Relaxed crystal structures

Ta4NbB5 (Cmcm), relaxed in PBE:
{"group": "Cmcm", "cell": {"a": 16.487, "b": 8.729, "c": 3.163}, "sites": [["Nb", "4c", 0, 0.1449, 0.25], ["Ta", "8g", 0.2002, 0.1454, 0.25], ["Ta", "8g", 0.4001, 0.1454, 0.25], ["B", "4c", 0, 0.4407, 0.25], ["B", "8g", 0.1998, 0.4408, 0.25], ["B", "8g", 0.3995, 0.4412, 0.25]]}

Ta3B2 (P4/mbm), relaxed in PBE:
{"group": "P4/mbm", "cell": {"a": 6.205, "c": 3.301}, "sites": [["Ta", "2a", 0, 0, 0], ["Ta", "4h", 0.177, 0.677, 0.5], ["B", "4g", 0.3918, 0.8918, 0]]}

Ta4NbB4 (Immm), relaxed in PBE:
{"group": "Immm", "cell": {"a": 3.301, "b": 20.917, "c": 3.176}, "sites": [["Nb", "2a", 0, 0, 0], ["Ta", "4g", 0, 0.4165, 0], ["Ta", "4h", 0, 0.2933, 0.5], ["B", "4g", 0, 0.1215, 0], ["B", "4h", 0, 0.1709, 0.5]]}

Ta2NbB2 (P4/mbm), relaxed in PBE:
{"group": "P4/mbm", "cell": {"a": 6.212, "c": 3.292}, "sites": [["Nb", "2a", 0, 0, 0], ["Ta", "4h", 0.1781, 0.6781, 0.5], ["B", "4g", 0.3933, 0.8933, 0]]}

ZrTa5B4 (Amm2), relaxed in PBE:
{"group": "Amm2", "cell": {"a": 3.326, "b": 8.824, "c": 8.898}, "sites": [["Zr", "2b", 0.5, 0, 0.179], ["Ta", "2b", 0.5, 0, 0.8199], ["Ta", "4e", 0.5, 0.3224, 0.0017], ["Ta", "4d", 0, 0.2518, 0.2514], ["B", "2a", 0, 0, 0.3995], ["B", "2a", 0, 0, 0.6086], ["B", "4d", 0, 0.1077, 0.9945]]}

Ta2WB2 (P4/mbm), relaxed in PBE:
{"group": "P4/mbm", "cell": {"a": 6.117, "c": 3.288}, "sites": [["W", "2a", 0, 0, 0], ["Ta", "4h", 0.177, 0.677, 0.5], ["B", "4g", 0.3891, 0.8891, 0]]}

Nb2WB2 (P4/mbm), relaxed in PBE:
{"group": "P4/mbm", "cell": {"a": 6.124, "c": 3.293}, "sites": [["W", "2a", 0, 0, 0], ["Nb", "4h", 0.1776, 0.6776, 0.5], ["B", "4g", 0.3902, 0.8902, 0]]}

Ta3NbWB5 (Amm2), relaxed in PBE:
{"group": "Amm2", "cell": {"a": 3.148, "b": 16.384, "c": 8.671}, "sites": [["Ta", "2a", 0, 0, 0.1454], ["W", "4d", 0, 0.2005, 0.1425], ["Nb", "4d", 0, 0.3989, 0.1438], ["Ta", "2b", 0.5, 0, 0.8539], ["Ta", "4e", 0.5, 0.2004, 0.8526], ["Ta", "4e", 0.5, 0.3983, 0.8522], ["B", "2a", 0, 0, 0.4385], ["B", "4d", 0, 0.2007, 0.4384], ["B", "4d", 0, 0.3998, 0.4407], ["B", "2b", 0.5, 0, 0.556], ["B", "4e", 0.5, 0.2014, 0.5587], ["B", "4e", 0.5, 0.399, 0.5599]]}
